Relaxed structures from a DFT study of a regular O atom near the interface of amorphous HfO2 on amorphous InGaZn4O7

They can include metastable forms and reference structures, such as a clean host or a free molecule. Learned potentials proposed many of the starting structures, and made any amorphous part.

A reaction's end (Ga11HHf40In11O157Zn44, charge +1), relaxed in HSE06:
264
Lattice="11 0 0 0 11 0 0 0 26.5684" pbc="T T T"
O 4.386 8.581 0.102
O 2.932 6.453 0.635
O 10.945 7.108 0.564
In 1.514 2.524 0.814
O 6.751 8.948 0.935
O 9.701 9.491 0.919
Zn 0.126 10.806 1.05
Zn 7.332 7.09 1.124
O 6.153 5.539 1.32
Zn 5.9 1.774 1.435
O 1.297 4.468 1.434
Zn 2.85 8.358 1.414
O 1.865 9.972 1.356
O 5.171 10.958 1.526
In 7.963 10.488 1.597
O 10.877 1.594 2.001
Zn 4.409 6.028 1.97
Zn 3.312 0.054 2.119
Zn 10.161 7.916 2.198
O 7.823 1.421 2.286
O 2.638 1.864 2.438
Zn 5.514 9.138 2.53
O 5.413 3.213 2.598
Ga 9.307 2.358 2.745
O 8.894 4.117 2.674
Zn 6.917 4.363 2.7
O 8.423 7.232 2.792
O 4.191 7.807 2.861
Zn 1.472 5.168 3.181
O 3.45 5.411 3.598
O 7.03 9.945 3.587
Zn 0.989 1.845 3.691
In 3.738 3.207 3.72
O 0.116 6.498 3.661
O 10.254 9.164 3.932
O 3.962 10.582 3.991
In 9.045 5.689 4.117
Zn 5.757 0.221 4.4
O 1.728 3.522 4.405
Zn 8.203 8.66 4.423
O 9.96 1.88 4.485
O 7.094 4.876 4.619
Ga 3.591 7.035 4.603
O 2.175 8.357 4.581
Zn 10.13 10.948 4.709
Ga 0.397 7.942 4.78
O 5.009 2.08 5.038
O 1.272 0.31 5.079
Ga 2.726 10.033 5.163
Zn 6.36 3.369 5.489
O 8.277 7.187 5.669
O 5.037 7.395 5.68
Zn 1.051 4.68 5.878
O 10.048 4.954 5.851
Zn 9.568 3.055 6.082
Zn 6.514 6.156 6.055
O 8.887 10.439 6.103
O 2.381 6.09 6.222
O 5.991 10.851 6.392
Ga 1.195 1.345 6.634
O 0.085 7.938 6.587
O 7.767 2.429 6.737
Zn 4.674 1.325 6.773
Zn 5.318 8.97 6.785
Ga 7.666 0.518 6.934
O 0.476 2.99 6.907
O 5.37 4.528 6.894
O 3.269 9.506 6.885
In 9.464 6.56 7.303
Zn 10.162 9.577 7.328
O 2.859 1.134 7.397
Zn 3.719 5.336 7.458
Zn 2.001 7.682 7.545
O 0.139 0.28 7.708
O 7.651 5.529 7.993
In 6.6 3.68 8.42
O 6.286 8.342 8.381
O 5.245 2.055 8.505
Ga 2.671 10.473 8.479
O 7.688 0.275 8.745
Zn 0.652 3.908 8.686
O 10.699 5.598 8.712
O 9.354 8.418 8.723
O 3.496 6.892 8.777
O 2.608 4.175 8.921
O 1.486 9.096 8.885
Zn 3.328 2.385 9.198
Ga 0.273 0.944 9.426
Zn 5.756 0.557 9.596
In 6.744 6.506 9.575
Zn 4.578 8.33 9.59
O 4.206 10.264 9.616
O 2.07 0.816 9.821
O 10.686 2.612 9.775
In 7.676 9.376 9.802
O 5.372 4.954 10.069
In 10.868 8.961 10.216
Zn 8.278 1.379 10.424
O 7.374 3.148 10.411
In 3.321 5.553 10.43
Ga 10.284 5.945 10.435
O 10.133 10.928 10.388
O 8.444 6.14 10.844
O 6.202 8.064 10.878
O 4.081 2.148 11.041
O 6.92 0.045 11.095
O 0.48 7.182 11.058
Zn 5.574 3.397 11.371
In 3.38 0.04 11.522
O 8.964 8.928 11.474
Zn 8.429 4.31 11.619
O 3.731 7.288 11.633
Zn 10.742 2.66 11.714
O 10.454 4.593 11.699
O 1.635 9.937 11.968
Zn 2.02 8.061 12.059
O 2.413 4.704 12.165
Zn 9.475 10.658 12.249
O 9.092 1.636 12.314
Zn 2.789 2.718 12.417
Zn 8.302 7.417 12.46
Ga 5.187 8.029 12.526
O 4.782 9.833 12.626
O 1.016 1.907 12.93
Zn 0.595 5.505 13.038
Zn 6.443 10.86 12.95
O 5.13 4.007 13.228
O 3.737 1.024 13.446
O 6.549 7.06 13.367
O 8.16 4.154 13.547
O 1.453 7.183 13.693
Zn 1.104 10.866 13.681
Zn 3.453 4.968 13.832
O 9.536 6.72 13.836
O 6.578 1.644 13.86
Ga 8.292 2.324 13.879
O 10.254 10.016 13.902
Zn 6.463 5.143 13.977
Zn 10.766 8.133 14.302
O 7.253 9.636 14.298
O 2.893 3.154 14.527
O 10.906 4.327 14.611
Zn 4.114 10.31 14.569
Hf 4.817 2.249 14.729
O 4.566 8.19 14.658
Hf 1.013 2.651 14.866
O 2.244 9.788 14.905
O 9.397 1.621 15.19
Hf 9.238 5.319 15.284
Hf 2.617 7.76 15.338
Hf 6.618 7.967 15.416
Hf 8.857 10.346 15.436
O 3.043 5.793 15.515
O 1.013 0.883 15.619
O 7.22 5.982 15.626
O 4.813 0.658 16.017
O 5.085 3.772 16.086
O 0.682 7.96 16.094
O 8.563 8.381 16.101
O 8.177 3.808 16.213
O 7.616 0.47 16.585
O 10.332 10.016 16.718
O 1.574 3.589 16.785
H 0.851 4.223 16.919
Hf 1.386 10.267 16.876
O 5.925 9.021 17.009
O 9.841 6.015 17.055
O 5.186 6.362 17.101
O 2.97 8.745 17.127
Hf 8.763 2.131 17.215
Hf 3.496 4.828 17.27
Hf 6.608 4.716 17.385
Hf 10.215 7.981 17.503
Hf 5.872 0.045 17.681
O 1.949 0.755 18.074
O 10.261 3.531 18.054
Hf 4.494 7.913 18.179
O 7.253 2.838 18.315
O 10.11 1.044 18.356
O 2.975 6.311 18.513
Hf 0.842 2.259 18.617
O 4.934 4.245 18.576
O 0.579 9.226 18.614
O 7.697 5.839 18.719
O 8.851 8.632 18.948
O 4.706 9.884 18.942
O 7.426 0.222 19.061
O 5.096 1.474 19.21
O 2.317 3.813 19.161
Hf 9.562 5.127 19.209
O 0.187 6.667 19.237
Hf 9.276 10.6 19.62
O 5.621 7.439 19.852
Hf 4.16 3.212 20.122
Hf 1.765 5.63 20.195
Hf 7.17 1.988 20.317
Hf 7.665 7.683 20.304
O 8.633 3.615 20.372
Hf 1.098 8.835 20.46
O 0.575 1.977 20.557
Hf 4.364 10.97 20.566
O 2.398 10.339 20.654
O 10.906 4.633 20.781
O 8.924 1.115 20.875
O 2.634 7.517 20.851
O 8.937 6.368 20.965
O 10.828 10.333 21.042
O 5.875 3.392 21.132
O 3.325 1.66 21.178
O 3.469 4.86 21.275
O 8.312 9.506 21.285
O 6.137 0.529 21.46
Hf 9.936 2.735 21.622
Hf 4.697 7.366 21.712
Hf 1.574 0.763 21.926
O 4.735 9.428 21.872
O 10.953 7.907 22.044
O 6.717 7.957 22.178
O 1.356 5.812 22.387
Hf 10.158 5.895 22.535
O 5.738 5.861 22.634
O 7.856 2.549 22.687
Hf 6.616 10.015 22.706
O 1.621 3.025 22.886
Hf 9.941 9.844 22.908
O 10.798 1.092 23.002
Hf 6.496 4.049 22.999
O 1.447 9.689 23.026
O 10.257 3.925 23.246
Hf 2.821 4.474 23.195
O 3.61 7.354 23.408
Hf 1.571 7.639 23.426
O 8.252 5.47 23.484
O 4.577 3.431 23.627
O 8.293 10.863 23.561
O 2.463 0.849 23.787
O 8.877 8.232 23.782
Hf 7.109 7.077 24.124
O 5.724 0.593 24.252
Hf 0.434 2.439 24.541
O 10.965 6.721 24.491
O 6.105 8.904 24.501
Hf 7.728 1.465 24.663
O 2.44 5.662 24.818
O 10.728 9.724 24.843
Hf 4.072 1.819 24.872
Zn 9.079 4.128 24.941
O 7.131 3.535 24.983
Hf 1.826 10.385 25.053
O 9.492 2.088 25.177
O 5.602 6.095 25.249
O 2.112 8.369 25.263
O 2.359 2.932 25.474
Hf 3.902 7.118 25.468
O 10.949 4.111 25.745
Hf 9.854 8.097 25.673
O 3.663 0.003 25.815
O 8.184 7.014 25.927
O 0.828 0.908 26.049
Hf 5.559 10.15 26.086
O 7.279 0.356 26.322
Zn 5.876 4.377 26.287
O 5.05 2.593 26.409
Hf 1.074 5.649 26.381
